Relaxed structures from a DFT study of Cl substituting for Cu at the coincidence interface of Al-terminated θ-CuAl2(001) with two sheets of graphene

They can include metastable forms and reference structures, such as a clean host or a free molecule. Learned potentials proposed many of the starting structures, and made any amorphous part.

A periodic cell (Al60C80ClCu29), relaxed in r2SCAN+rVV10 with the first 58 atoms held:
170
Lattice="5.9905 5.9905 0 -11.981 5.9905 0 -0.4196 -0.4196 19.7198" pbc="T T T"
C -1.664 1.918 14.944
C -3.055 2.309 14.935
C 0.729 2.502 14.941
C -0.66 2.914 14.92
C -5.859 3.106 14.927
C -7.25 3.51 14.918
C -1.061 4.307 14.917
C -2.451 4.716 14.936
C -7.655 4.902 14.927
C -9.041 5.315 14.938
C -0.06 5.302 14.94
C -5.254 5.507 14.93
C 3.722 5.499 14.941
C 2.335 5.91 14.925
C -2.864 6.102 14.932
C -4.254 6.506 14.918
C -9.45 6.704 14.92
C -10.842 7.105 14.925
C 1.934 7.302 14.92
C -8.452 7.706 14.935
C 0.545 7.71 14.938
C -4.659 7.897 14.932
C -6.044 8.309 14.936
C -2.257 8.504 14.942
C -8.843 9.097 14.944
C -6.454 9.7 14.917
C -7.846 10.1 14.92
C -5.459 10.701 14.94
C -1.261 0.516 14.996
C 1.737 3.51 14.996
C -3.456 3.708 14.985
C -4.858 4.113 14.963
C 1.332 4.911 14.953
C -6.648 5.902 14.963
C -11.84 6.102 14.953
C -0.46 6.701 14.998
C -1.862 7.109 14.981
C -7.053 7.305 14.985
C -3.652 8.898 14.981
C -4.059 10.301 14.998
Cu -1.098 0.675 17.244
Cu 1.895 3.673 17.244
Cu -3.961 3.789 17.232
Cu -6.971 6.799 17.232
Cu -0.973 6.787 17.231
Cu -3.974 9.788 17.231
Al -3.086 1.701 18.49
Al -6.033 2.825 18.484
Al -0.11 2.755 18.494
Al -7.935 4.728 18.484
Al -1.942 4.727 18.487
Al 3.975 4.66 18.494
Al -10.982 5.792 18.486
Al -4.933 5.828 18.483
Al 1.022 5.769 18.486
Al -9.06 7.675 18.49
Al -3.03 7.73 18.478
Al -6.034 8.819 18.487
Al 1.448 2.101 1.1
Al -1.548 3.216 1.086
Al -5.631 5.141 1.092
Al 0.348 5.118 1.092
Al -8.609 6.23 1.094
Al -2.64 6.235 1.082
Al 3.332 6.2 1.096
Al -4.536 8.131 1.098
Al 1.466 8.127 1.083
Al -7.538 9.21 1.099
Al -1.528 9.236 1.083
Al -5.645 11.099 1.095
Cu -0.605 1.165 2.276
Cu -3.589 4.184 2.27
Cu 2.393 4.16 2.29
Cu -6.575 7.184 2.311
Cu -0.582 7.177 2.25
Cu -3.581 10.178 2.26
Al -2.636 2.151 3.449
Al -5.609 3.221 3.448
Al -1.54 5.121 3.415
Al 1.459 6.198 3.447
Al -2.628 8.122 3.424
Al 0.357 3.21 3.452
Al 4.436 5.114 3.467
Al -7.524 5.159 3.462
Al -10.53 6.229 3.45
Al -4.556 6.216 3.475
Al -8.59 8.137 3.491
Al -5.615 9.198 3.484
Cu -0.636 1.173 4.645
Cu -0.558 7.149 4.608
Cu -3.566 10.169 4.628
Cu -3.568 4.184 4.667
Cu 2.413 4.171 4.69
Cu -6.564 7.171 4.777
Al -2.587 6.245 5.719
Al -1.482 9.214 5.703
Al -4.531 2.149 5.79
Al 1.36 2.146 5.779
Al -1.534 3.218 5.814
Al 0.365 5.115 5.807
Al -8.655 6.291 5.756
Al -4.501 8.137 5.811
Al -5.617 11.116 5.764
Al -5.549 5.183 5.865
Al 3.331 6.203 5.858
Al -7.529 9.158 5.877
Cu -0.585 7.185 7.042
Cu -3.453 10.299 7.027
Cu -0.663 1.148 7.099
Cu -3.558 4.232 7.133
Cu 2.42 4.153 7.172
Al -7.337 4.963 7.936
Al 4.58 4.946 8.033
Al -4.038 6.49 7.995
Al -2.725 2.122 8.079
Al 0.295 3.203 8.104
Al -1.448 5.106 8.055
Al 1.441 6.237 8.096
Al -9.099 7.969 8.076
Al -5.358 9.304 8.084
Al -5.512 3.12 8.155
Al -10.759 6.047 8.218
Al -2.348 8.44 8.224
Cl -7.103 7.03 8.941
C -2.709 0.994 11.647
C -3.113 2.388 11.642
C -4.507 2.793 11.649
C -2.11 3.392 11.643
C -2.515 4.784 11.646
C -0.118 5.383 11.646
C -1.511 5.788 11.643
C 2.279 5.982 11.647
C 0.886 6.386 11.64
C 0.48 7.78 11.646
C -1.316 0.591 11.658
C 1.079 1.191 11.687
C -0.313 1.594 11.663
C 2.082 2.193 11.699
C -0.717 2.987 11.653
C -7.307 3.587 11.694
C 1.679 3.586 11.675
C -8.699 3.991 11.695
C 0.286 3.99 11.658
C -4.911 4.186 11.678
C 4.075 4.184 11.677
C -6.304 4.59 11.716
C 2.682 4.589 11.666
C -3.908 5.189 11.672
C 5.078 5.188 11.669
C -9.103 5.384 11.712
C -10.498 5.788 11.687
C -4.312 6.582 11.696
C -5.704 6.984 11.74
C -1.916 7.181 11.661
C -3.308 7.585 11.683
C -8.506 7.779 11.735
C -0.913 8.185 11.664
C -6.109 8.377 11.718
C -7.502 8.782 11.714
C -3.712 8.977 11.687
C -5.106 9.381 11.687
C -5.51 10.775 11.681
C -6.707 5.981 11.762
C -8.102 6.385 11.757
Cu -1.037 0.731 19.611
Cu 1.952 3.726 19.614
Cu -4.001 3.768 19.596
Cu -6.99 6.764 19.611
Cu -1.004 6.766 19.594
Cu -3.998 9.757 19.597

A periodic cell (Al60C80Cu30), relaxed in r2SCAN+rVV10 with the first 58 atoms held:
170
Lattice="5.9905 5.9905 0 -11.981 5.9905 0 -0.4196 -0.4196 19.7198" pbc="T T T"
C -1.664 1.918 14.944
C -3.055 2.309 14.935
C 0.729 2.502 14.941
C -0.66 2.914 14.92
C -5.859 3.106 14.927
C -7.25 3.51 14.918
C -1.061 4.307 14.917
C -2.451 4.716 14.936
C -7.655 4.902 14.927
C -9.041 5.315 14.938
C -0.06 5.302 14.94
C -5.254 5.507 14.93
C 3.722 5.499 14.941
C 2.335 5.91 14.925
C -2.864 6.102 14.932
C -4.254 6.506 14.918
C -9.45 6.704 14.92
C -10.842 7.105 14.925
C 1.934 7.302 14.92
C -8.452 7.706 14.935
C 0.545 7.71 14.938
C -4.659 7.897 14.932
C -6.044 8.309 14.936
C -2.257 8.504 14.942
C -8.843 9.097 14.944
C -6.454 9.7 14.917
C -7.846 10.1 14.92
C -5.459 10.701 14.94
C -1.261 0.516 14.996
C 1.737 3.51 14.996
C -3.456 3.708 14.985
C -4.858 4.113 14.963
C 1.332 4.911 14.953
C -6.648 5.902 14.963
C -11.84 6.102 14.953
C -0.46 6.701 14.998
C -1.862 7.109 14.981
C -7.053 7.305 14.985
C -3.652 8.898 14.981
C -4.059 10.301 14.998
Cu -1.098 0.675 17.244
Cu 1.895 3.673 17.244
Cu -3.961 3.789 17.232
Cu -6.971 6.799 17.232
Cu -0.973 6.787 17.231
Cu -3.974 9.788 17.231
Al -3.086 1.701 18.49
Al -6.033 2.825 18.484
Al -0.11 2.755 18.494
Al -7.935 4.728 18.484
Al -1.942 4.727 18.487
Al 3.975 4.66 18.494
Al -10.982 5.792 18.486
Al -4.933 5.828 18.483
Al 1.022 5.769 18.486
Al -9.06 7.675 18.49
Al -3.03 7.73 18.478
Al -6.034 8.819 18.487
Al 1.435 2.109 1.112
Al -1.545 3.214 1.1
Al -5.63 5.134 1.087
Al 0.342 5.12 1.109
Al -8.628 6.228 1.1
Al -2.637 6.23 1.1
Al 3.329 6.204 1.113
Al -4.531 8.126 1.101
Al 1.459 8.123 1.099
Al -7.544 9.213 1.1
Al -1.533 9.226 1.106
Al -5.643 11.105 1.11
Cu -0.608 1.169 2.3
Cu -3.587 4.178 2.283
Cu 2.389 4.162 2.301
Cu -6.583 7.174 2.285
Cu -0.59 7.172 2.287
Cu -3.588 10.171 2.289
Al -2.63 2.14 3.477
Al -5.62 3.212 3.47
Al 0.363 3.199 3.492
Al -7.549 5.143 3.474
Al -1.554 5.138 3.472
Al 4.421 5.133 3.492
Al -10.55 6.204 3.48
Al -4.553 6.207 3.465
Al 1.435 6.2 3.479
Al -8.62 8.131 3.479
Al -2.625 8.136 3.468
Al -5.622 9.204 3.475
Cu -0.6 1.173 4.701
Cu -3.59 4.175 4.676
Cu 2.394 4.17 4.701
Cu -6.586 7.171 4.68
Cu -0.597 7.171 4.681
Cu -3.589 10.163 4.685
Al -4.536 2.123 5.835
Al -1.541 3.227 5.845
Al -5.643 5.119 5.828
Al 0.345 5.125 5.849
Al -8.637 6.223 5.843
Al -2.647 6.221 5.833
Al -4.539 8.114 5.837
Al -7.531 9.216 5.849
Al -1.538 9.218 5.84
Al 1.447 2.126 5.866
Al 3.346 6.216 5.865
Al -5.638 11.109 5.852
Cu -3.592 4.173 7.118
Cu -6.587 7.167 7.127
Cu -0.6 7.174 7.128
Cu -3.584 10.16 7.133
Cu -0.597 1.18 7.16
Cu 2.399 4.175 7.159
Al -2.686 2.105 8.097
Al -5.655 3.248 8.092
Al 0.292 3.286 8.096
Al -7.495 5.091 8.088
Al -1.547 5.124 8.109
Al 4.502 5.069 8.099
Al -10.493 6.238 8.106
Al -4.522 6.232 8.088
Al 1.469 6.257 8.104
Al -8.66 8.079 8.101
Al -2.688 8.072 8.077
Al -5.642 9.219 8.109
C -1.261 0.522 11.62
C -0.258 1.526 11.618
C -3.058 2.318 11.61
C -4.451 2.724 11.61
C -0.662 2.918 11.615
C -2.054 3.322 11.61
C -7.251 3.518 11.625
C 1.735 3.517 11.62
C 0.342 3.922 11.617
C -4.856 4.117 11.619
C -6.248 4.521 11.627
C 2.738 4.521 11.617
C -2.459 4.715 11.607
C -3.852 5.12 11.615
C -9.048 5.314 11.61
C -0.062 5.314 11.613
C -10.441 5.719 11.607
C -1.455 5.719 11.608
C -6.652 5.913 11.619
C 2.335 5.913 11.614
C -8.045 6.317 11.61
C 0.941 6.317 11.607
C -4.256 6.513 11.619
C -5.649 6.917 11.615
C 3.337 6.916 11.618
C -10.846 7.113 11.614
C -1.86 7.112 11.618
C -3.252 7.516 11.624
C -8.45 7.711 11.61
C 0.536 7.711 11.61
C -9.843 8.116 11.617
C -0.857 8.116 11.618
C -6.054 8.309 11.607
C -7.446 8.714 11.61
C -3.656 8.908 11.618
C -5.05 9.313 11.607
C -2.653 9.912 11.618
C -7.85 10.107 11.615
C -5.454 10.706 11.612
C -6.847 11.11 11.617
Cu -1.041 0.731 19.621
Cu 1.951 3.729 19.622
Cu -3.998 3.766 19.605
Cu -6.994 6.763 19.605
Cu -1.005 6.763 19.61
Cu -3.997 9.755 19.611

A periodic cell (Al60C80ClCu29), relaxed in r2SCAN+rVV10 with the first 58 atoms held:
170
Lattice="5.9905 5.9905 0 -11.981 5.9905 0 -0.4196 -0.4196 19.7198" pbc="T T T"
C -1.664 1.918 14.944
C -3.055 2.309 14.935
C 0.729 2.502 14.941
C -0.66 2.914 14.92
C -5.859 3.106 14.927
C -7.25 3.51 14.918
C -1.061 4.307 14.917
C -2.451 4.716 14.936
C -7.655 4.902 14.927
C -9.041 5.315 14.938
C -0.06 5.302 14.94
C -5.254 5.507 14.93
C 3.722 5.499 14.941
C 2.335 5.91 14.925
C -2.864 6.102 14.932
C -4.254 6.506 14.918
C -9.45 6.704 14.92
C -10.842 7.105 14.925
C 1.934 7.302 14.92
C -8.452 7.706 14.935
C 0.545 7.71 14.938
C -4.659 7.897 14.932
C -6.044 8.309 14.936
C -2.257 8.504 14.942
C -8.843 9.097 14.944
C -6.454 9.7 14.917
C -7.846 10.1 14.92
C -5.459 10.701 14.94
C -1.261 0.516 14.996
C 1.737 3.51 14.996
C -3.456 3.708 14.985
C -4.858 4.113 14.963
C 1.332 4.911 14.953
C -6.648 5.902 14.963
C -11.84 6.102 14.953
C -0.46 6.701 14.998
C -1.862 7.109 14.981
C -7.053 7.305 14.985
C -3.652 8.898 14.981
C -4.059 10.301 14.998
Cu -1.098 0.675 17.244
Cu 1.895 3.673 17.244
Cu -3.961 3.789 17.232
Cu -6.971 6.799 17.232
Cu -0.973 6.787 17.231
Cu -3.974 9.788 17.231
Al -3.086 1.701 18.49
Al -6.033 2.825 18.484
Al -0.11 2.755 18.494
Al -7.935 4.728 18.484
Al -1.942 4.727 18.487
Al 3.975 4.66 18.494
Al -10.982 5.792 18.486
Al -4.933 5.828 18.483
Al 1.022 5.769 18.486
Al -9.06 7.675 18.49
Al -3.03 7.73 18.478
Al -6.034 8.819 18.487
Al 1.412 2.118 1.12
Al -1.548 3.204 1.103
Al -5.636 5.137 1.071
Al 0.341 5.103 1.095
Al -8.645 6.241 1.079
Al -2.643 6.234 1.079
Al 3.345 6.193 1.115
Al -4.541 8.127 1.079
Al 1.476 8.114 1.082
Al -7.548 9.222 1.09
Al -1.535 9.229 1.077
Al -5.655 11.113 1.109
Cu -0.586 7.166 2.242
Cu -0.617 1.171 2.341
Cu -3.586 4.181 2.265
Cu 2.386 4.163 2.296
Cu -6.593 7.178 2.262
Cu -3.603 10.179 2.253
Al -5.633 3.233 3.417
Al -7.557 5.139 3.423
Al -1.536 5.112 3.434
Al -4.566 6.206 3.435
Al -8.663 8.098 3.441
Al -2.643 8.129 3.397
Al -5.652 9.219 3.435
Al -2.625 2.141 3.49
Al 0.367 3.177 3.52
Al 4.403 5.16 3.529
Al -10.593 6.199 3.503
Al 1.462 6.219 3.451
Cu -3.6 4.187 4.65
Cu -6.588 7.153 4.642
Cu -0.621 7.189 4.585
Cu -3.603 10.143 4.619
Cu 2.388 4.16 4.703
Cu -0.632 1.178 4.824
Al -4.549 2.114 5.737
Al -7.549 9.166 5.721
Al -1.493 9.224 5.727
Al -1.557 3.273 5.827
Al -5.64 5.146 5.795
Al 0.374 5.184 5.763
Al -8.636 6.211 5.764
Al -2.627 6.223 5.768
Al -4.54 8.101 5.769
Al 1.392 2.108 5.882
Al -5.648 11.099 5.866
Al 3.376 6.159 5.952
Cu -0.565 7.19 7.012
Cu -3.481 10.078 6.998
Cu -3.593 4.191 7.103
Cu -6.581 7.232 7.114
Cu 2.41 4.12 7.186
Al -5.704 3.279 8.032
Al -8.793 7.944 8.038
Al -2.563 8.084 8.041
Al -3.019 2.1 8.1
Al 0.231 3.586 8.062
Al -7.515 5.15 8.068
Al -10.393 5.947 8.132
Al -4.492 6.257 8.051
Al -7.298 10.462 8.062
Al -1.656 5.314 8.155
Al 1.347 6.153 8.155
Al -5.208 8.952 8.309
Cl -0.86 1.665 8.9
C -5.589 6.951 11.648
C -5.994 8.344 11.647
C -7.387 8.749 11.648
C -1.2 0.556 11.748
C -2.592 0.96 11.707
C -2.997 2.354 11.689
C -4.391 2.759 11.661
C -0.601 2.953 11.739
C -1.993 3.357 11.704
C -7.191 3.553 11.659
C 1.794 3.552 11.677
C -8.583 3.957 11.66
C 0.401 3.956 11.694
C -4.795 4.152 11.66
C -6.188 4.556 11.659
C 2.798 4.556 11.667
C -2.399 4.75 11.673
C -3.792 5.155 11.66
C -8.988 5.35 11.661
C -0.003 5.35 11.674
C -10.382 5.754 11.687
C -1.395 5.754 11.669
C -6.592 5.948 11.651
C 2.395 5.948 11.672
C -7.985 6.352 11.651
C 1.001 6.353 11.659
C -4.196 6.547 11.656
C -10.787 7.148 11.717
C -1.8 7.148 11.662
C -3.192 7.551 11.663
C -8.39 7.746 11.651
C 0.596 7.746 11.656
C -9.784 8.15 11.679
C -0.796 8.151 11.656
C -3.596 8.944 11.662
C -4.99 9.349 11.657
C -7.79 10.142 11.665
C -5.394 10.742 11.687
C -6.787 11.146 11.701
C -0.196 1.56 11.767
Cu -1.041 0.731 19.632
Cu 1.95 3.728 19.616
Cu -3.998 3.768 19.596
Cu -7.002 6.768 19.593
Cu -1.002 6.759 19.592
Cu -4.001 9.757 19.595

A periodic cell (Al60C80ClCu29), relaxed in r2SCAN+rVV10 with the first 58 atoms held:
170
Lattice="5.9905 5.9905 0 -11.981 5.9905 0 -0.4196 -0.4196 19.7198" pbc="T T T"
C -1.664 1.918 14.944
C -3.055 2.309 14.935
C 0.729 2.502 14.941
C -0.66 2.914 14.92
C -5.859 3.106 14.927
C -7.25 3.51 14.918
C -1.061 4.307 14.917
C -2.451 4.716 14.936
C -7.655 4.902 14.927
C -9.041 5.315 14.938
C -0.06 5.302 14.94
C -5.254 5.507 14.93
C 3.722 5.499 14.941
C 2.335 5.91 14.925
C -2.864 6.102 14.932
C -4.254 6.506 14.918
C -9.45 6.704 14.92
C -10.842 7.105 14.925
C 1.934 7.302 14.92
C -8.452 7.706 14.935
C 0.545 7.71 14.938
C -4.659 7.897 14.932
C -6.044 8.309 14.936
C -2.257 8.504 14.942
C -8.843 9.097 14.944
C -6.454 9.7 14.917
C -7.846 10.1 14.92
C -5.459 10.701 14.94
C -1.261 0.516 14.996
C 1.737 3.51 14.996
C -3.456 3.708 14.985
C -4.858 4.113 14.963
C 1.332 4.911 14.953
C -6.648 5.902 14.963
C -11.84 6.102 14.953
C -0.46 6.701 14.998
C -1.862 7.109 14.981
C -7.053 7.305 14.985
C -3.652 8.898 14.981
C -4.059 10.301 14.998
Cu -1.098 0.675 17.244
Cu 1.895 3.673 17.244
Cu -3.961 3.789 17.232
Cu -6.971 6.799 17.232
Cu -0.973 6.787 17.231
Cu -3.974 9.788 17.231
Al -3.086 1.701 18.49
Al -6.033 2.825 18.484
Al -0.11 2.755 18.494
Al -7.935 4.728 18.484
Al -1.942 4.727 18.487
Al 3.975 4.66 18.494
Al -10.982 5.792 18.486
Al -4.933 5.828 18.483
Al 1.022 5.769 18.486
Al -9.06 7.675 18.49
Al -3.03 7.73 18.478
Al -6.034 8.819 18.487
Al 1.413 2.118 1.119
Al -1.548 3.204 1.103
Al -5.635 5.137 1.071
Al 0.342 5.103 1.096
Al -8.645 6.241 1.079
Al -2.642 6.234 1.079
Al 3.345 6.193 1.115
Al -4.541 8.127 1.079
Al 1.476 8.114 1.082
Al -7.548 9.222 1.089
Al -1.535 9.228 1.077
Al -5.655 11.113 1.109
Cu -0.585 7.166 2.243
Cu -0.616 1.171 2.341
Cu -3.585 4.18 2.265
Cu 2.386 4.163 2.296
Cu -6.592 7.177 2.261
Cu -3.602 10.178 2.253
Al -5.631 3.232 3.419
Al -7.556 5.139 3.422
Al -1.536 5.112 3.435
Al -4.564 6.205 3.435
Al -8.662 8.098 3.44
Al -2.642 8.129 3.398
Al -5.65 9.219 3.434
Al -2.624 2.141 3.491
Al 0.368 3.177 3.52
Al 4.404 5.159 3.528
Al -10.592 6.199 3.502
Al 1.463 6.219 3.452
Cu -6.586 7.153 4.641
Cu -0.619 7.188 4.587
Cu -3.602 10.143 4.618
Cu -3.599 4.186 4.651
Cu 2.389 4.16 4.703
Cu -0.631 1.177 4.824
Al -4.547 2.114 5.738
Al -7.547 9.166 5.719
Al -1.492 9.224 5.727
Al -1.555 3.271 5.828
Al -5.639 5.146 5.795
Al 0.376 5.184 5.764
Al -8.633 6.21 5.763
Al -2.627 6.223 5.768
Al -4.539 8.102 5.769
Al 1.395 2.107 5.882
Al -5.646 11.098 5.864
Al 3.378 6.159 5.953
Cu -0.563 7.189 7.014
Cu -3.48 10.077 6.998
Cu -3.592 4.19 7.105
Cu -6.578 7.233 7.112
Cu 2.415 4.12 7.186
Al -5.707 3.283 8.031
Al -8.789 7.943 8.037
Al -2.562 8.083 8.041
Al -3.019 2.097 8.102
Al 0.237 3.579 8.062
Al -7.517 5.155 8.07
Al -10.392 5.949 8.127
Al -4.49 6.255 8.051
Al -7.293 10.457 8.061
Al -1.649 5.308 8.15
Al 1.349 6.15 8.156
Al -5.202 8.948 8.312
Cl -0.857 1.661 8.899
C -6.548 5.886 11.649
C -7.941 6.291 11.648
C -5.545 6.889 11.646
C -8.346 7.684 11.649
C -5.95 8.282 11.643
C -7.342 8.687 11.646
C -1.156 0.495 11.744
C -2.953 2.292 11.69
C -4.347 2.697 11.662
C -0.557 2.892 11.74
C -1.949 3.296 11.706
C -7.147 3.491 11.657
C 1.839 3.491 11.676
C 0.445 3.894 11.694
C -4.751 4.09 11.66
C -6.144 4.494 11.657
C 2.842 4.494 11.665
C -2.354 4.688 11.675
C -3.748 5.093 11.661
C -8.944 5.288 11.658
C 0.041 5.289 11.675
C -10.338 5.693 11.683
C -1.351 5.693 11.67
C 2.439 5.887 11.671
C 1.045 6.291 11.659
C -4.151 6.486 11.655
C 3.443 6.889 11.706
C -10.743 7.086 11.714
C -1.755 7.086 11.662
C -3.148 7.489 11.661
C 0.64 7.685 11.656
C -9.739 8.089 11.677
C -0.752 8.089 11.656
C -3.551 8.882 11.659
C -4.945 9.287 11.653
C -2.548 9.885 11.657
C -7.746 10.081 11.663
C -5.35 10.68 11.684
C -6.743 11.085 11.698
C -0.152 1.498 11.764
Cu -1.041 0.73 19.631
Cu 1.951 3.728 19.616
Cu -3.998 3.768 19.596
Cu -7.002 6.768 19.593
Cu -1.001 6.759 19.593
Cu -4 9.757 19.594

A periodic cell (Al60C80Cu30), relaxed in r2SCAN+rVV10 with the first 58 atoms held:
170
Lattice="5.9905 5.9905 0 -11.981 5.9905 0 -0.4196 -0.4196 19.7198" pbc="T T T"
C -1.664 1.918 14.944
C -3.055 2.309 14.935
C 0.729 2.502 14.941
C -0.66 2.914 14.92
C -5.859 3.106 14.927
C -7.25 3.51 14.918
C -1.061 4.307 14.917
C -2.451 4.716 14.936
C -7.655 4.902 14.927
C -9.041 5.315 14.938
C -0.06 5.302 14.94
C -5.254 5.507 14.93
C 3.722 5.499 14.941
C 2.335 5.91 14.925
C -2.864 6.102 14.932
C -4.254 6.506 14.918
C -9.45 6.704 14.92
C -10.842 7.105 14.925
C 1.934 7.302 14.92
C -8.452 7.706 14.935
C 0.545 7.71 14.938
C -4.659 7.897 14.932
C -6.044 8.309 14.936
C -2.257 8.504 14.942
C -8.843 9.097 14.944
C -6.454 9.7 14.917
C -7.846 10.1 14.92
C -5.459 10.701 14.94
C -1.261 0.516 14.996
C 1.737 3.51 14.996
C -3.456 3.708 14.985
C -4.858 4.113 14.963
C 1.332 4.911 14.953
C -6.648 5.902 14.963
C -11.84 6.102 14.953
C -0.46 6.701 14.998
C -1.862 7.109 14.981
C -7.053 7.305 14.985
C -3.652 8.898 14.981
C -4.059 10.301 14.998
Cu -1.098 0.675 17.244
Cu 1.895 3.673 17.244
Cu -3.961 3.789 17.232
Cu -6.971 6.799 17.232
Cu -0.973 6.787 17.231
Cu -3.974 9.788 17.231
Al -3.086 1.701 18.49
Al -6.033 2.825 18.484
Al -0.11 2.755 18.494
Al -7.935 4.728 18.484
Al -1.942 4.727 18.487
Al 3.975 4.66 18.494
Al -10.982 5.792 18.486
Al -4.933 5.828 18.483
Al 1.022 5.769 18.486
Al -9.06 7.675 18.49
Al -3.03 7.73 18.478
Al -6.034 8.819 18.487
Al 1.436 2.108 1.109
Al -1.547 3.215 1.099
Al -5.63 5.134 1.089
Al 0.34 5.121 1.109
Al -8.628 6.226 1.101
Al -2.637 6.23 1.102
Al 3.327 6.206 1.109
Al -4.53 8.125 1.101
Al 1.457 8.124 1.102
Al -7.543 9.212 1.099
Al -1.533 9.225 1.109
Al -5.642 11.103 1.109
Cu -0.608 1.169 2.294
Cu -3.588 4.179 2.286
Cu 2.388 4.163 2.294
Cu -6.582 7.172 2.285
Cu -0.592 7.174 2.292
Cu -3.587 10.169 2.292
Al -2.631 2.142 3.474
Al -5.621 3.211 3.478
Al 0.36 3.202 3.482
Al -7.549 5.141 3.477
Al -1.559 5.142 3.478
Al 4.423 5.132 3.482
Al -10.549 6.202 3.477
Al -4.553 6.207 3.469
Al 1.433 6.203 3.477
Al -8.62 8.131 3.473
Al -2.625 8.136 3.476
Al -5.619 9.201 3.476
Cu -0.598 1.173 4.689
Cu -3.59 4.173 4.682
Cu 2.393 4.172 4.689
Cu -6.588 7.171 4.681
Cu -0.598 7.171 4.69
Cu -3.59 10.163 4.69
Al -4.539 2.126 5.846
Al 1.452 2.125 5.848
Al -1.538 3.226 5.84
Al -5.645 5.119 5.832
Al 0.345 5.124 5.847
Al -8.636 6.222 5.844
Al -2.649 6.219 5.845
Al 3.344 6.222 5.848
Al -4.541 8.113 5.844
Al -7.532 9.22 5.838
Al -5.64 11.109 5.848
Al -1.542 9.216 5.853
Cu -0.591 1.177 7.14
Cu -3.591 4.17 7.129
Cu 2.398 4.179 7.138
Cu -6.592 7.171 7.129
Cu -0.602 7.171 7.145
Cu -3.59 10.159 7.143
Al -2.664 2.102 8.095
Al -5.665 3.256 8.097
Al 0.325 3.255 8.098
Al -7.505 5.098 8.098
Al -1.518 5.092 8.096
Al 4.476 5.095 8.098
Al -4.541 6.219 8.105
Al -10.488 6.25 8.095
Al 1.481 6.258 8.096
Al -8.66 8.101 8.096
Al -2.704 8.062 8.089
Al -5.668 9.24 8.097
C -0.254 1.466 11.613
C -1.646 1.87 11.616
C 0.75 2.47 11.614
C -4.446 2.665 11.617
C -5.839 3.069 11.614
C -2.05 3.264 11.617
C -3.443 3.668 11.617
C 0.345 3.863 11.617
C -1.047 4.267 11.621
C -6.244 4.462 11.62
C 2.741 4.462 11.613
C -7.636 4.866 11.615
C 1.349 4.866 11.614
C -3.847 5.061 11.615
C -5.241 5.465 11.615
C 3.745 5.465 11.614
C -10.436 5.66 11.614
C -1.452 5.66 11.615
C -11.83 6.064 11.614
C -2.845 6.064 11.618
C -8.041 6.26 11.617
C 0.945 6.26 11.614
C -9.433 6.664 11.621
C -0.448 6.664 11.614
C -5.645 6.859 11.615
C 3.34 6.858 11.62
C -7.037 7.263 11.617
C 1.949 7.263 11.621
C -3.249 7.457 11.619
C -4.641 7.861 11.618
C -9.838 8.056 11.62
C -0.852 8.056 11.612
C -2.246 8.46 11.612
C -7.441 8.655 11.617
C -8.835 9.06 11.615
C -5.046 9.254 11.615
C -6.439 9.659 11.62
C -2.65 9.854 11.613
C -4.042 10.258 11.614
C -6.843 11.051 11.618
Cu -1.041 0.731 19.618
Cu 1.95 3.729 19.619
Cu -3.998 3.766 19.607
Cu -6.995 6.763 19.606
Cu -1.005 6.763 19.612
Cu -3.997 9.755 19.612
